Relaxed crystal structures

BiO(HCO2) (P21/m), relaxed in r2SCAN+D4:
{"group": "P2_1/m", "cell": {"a": 4.072, "b": 3.615, "c": 10.204, "beta": 108.78}, "sites": [["Bi", "2e", 0.3419, 0.25, 0.1311], ["O", "2e", 0.7588, 0.25, 0.0066], ["O", "2e", 0.9705, 0.75, 0.2234], ["C", "2e", 0.9747, 0.75, 0.3508], ["O", "2e", 0.7044, 0.75, 0.3807], ["H", "2e", 0.228, 0.75, 0.4316]]}

ScCO3(OH) (P-1), relaxed in r2SCAN+D4:
{"group": "P-1", "cell": {"a": 3.978, "b": 3.268, "c": 14.332, "alpha": 82.62, "beta": 88.18, "gamma": 90.26}, "sites": [["Sc", "2i", 0.2419, 0.2117, 0.0681], ["O", "2i", 0.7444, 0.2326, 0.0307], ["O", "2i", 0.2129, 0.657, 0.1635], ["H", "2i", 0.0256, 0.6424, 0.2078], ["O", "2i", 0.8783, 1.014, 0.3329], ["C", "2i", 0.0617, 0.1487, 0.3828], ["O", "2i", 0.243, 0.2844, 0.433]]}

Li2C3O6(OH)2 (C2/m), relaxed in r2SCAN+D4:
{"group": "C2/m", "cell": {"a": 4.988, "b": 5.141, "c": 13.855, "beta": 94.38}, "sites": [["Li", "4g", 0, 0.2499, 0], ["O", "4i", 0.2579, 0, 0.0587], ["H", "4i", 0.3113, 0, 0.1265], ["O", "4i", 0.7458, 0, 0.2174], ["C", "4i", 0.9456, 0, 0.2659], ["O", "4i", 0.1458, 0, 0.3146], ["O", "4i", 0.6727, 0, 0.4485], ["C", "2d", 0.5, 0, 0.5]]}

ScCO3(OH) (C2/m), relaxed in r2SCAN+D4:
{"group": "C2/m", "cell": {"a": 5.873, "b": 3.411, "c": 17.277, "beta": 91.7}, "sites": [["Sc", "4i", 0.1738, 0, 0.0801], ["H", "4i", 0.4883, 0, 0.7923], ["C", "4i", 0.0431, 0, 0.3737], ["O", "4i", 0.0756, 0, 0.6813], ["O", "4i", 0.1621, 0, 0.4285], ["O", "4i", 0.1633, 0, 0.9534], ["O", "4i", 0.4866, 0, 0.8477]]}

LuCO3(OH) (C2/m), relaxed in r2SCAN+D4:
{"group": "C2/m", "cell": {"a": 6.208, "b": 3.596, "c": 17.106, "beta": 83.48}, "sites": [["Lu", "4i", 0.1402, 0, 0.0843], ["H", "4i", 0.561, 0, 0.7843], ["C", "4i", 0.0873, 0, 0.3771], ["O", "4i", 0.0129, 0, 0.6762], ["O", "4i", 0.1878, 0, 0.4304], ["O", "4i", 0.1822, 0, 0.9515], ["O", "4i", 0.5511, 0, 0.8405]]}

La2O2(CO3) (Cmcm), relaxed in r2SCAN+D4:
{"group": "Cmcm", "cell": {"a": 4.003, "b": 7.157, "c": 15.97}, "sites": [["La", "8f", 0, 0.3344, 0.0954], ["O", "8f", 0, 0.3349, 0.9431], ["O", "8f", 0, 0.9871, 0.1789], ["C", "4c", 0, 0.0729, 0.25], ["O", "4c", 0, 0.2509, 0.25]]}

ScCO3(OH) (C2/m), relaxed in r2SCAN:
{"group": "C2/m", "cell": {"a": 5.902, "b": 3.419, "c": 17.915, "beta": 86.37}, "sites": [["Sc", "4i", 0.1517, 0, 0.0773], ["H", "4i", 0.5375, 0, 0.7994], ["C", "4i", 0.0783, 0, 0.3736], ["O", "4i", 0.0242, 0, 0.6797], ["O", "4i", 0.181, 0, 0.4268], ["O", "4i", 0.1757, 0, 0.955], ["O", "4i", 0.5289, 0, 0.8529]]}
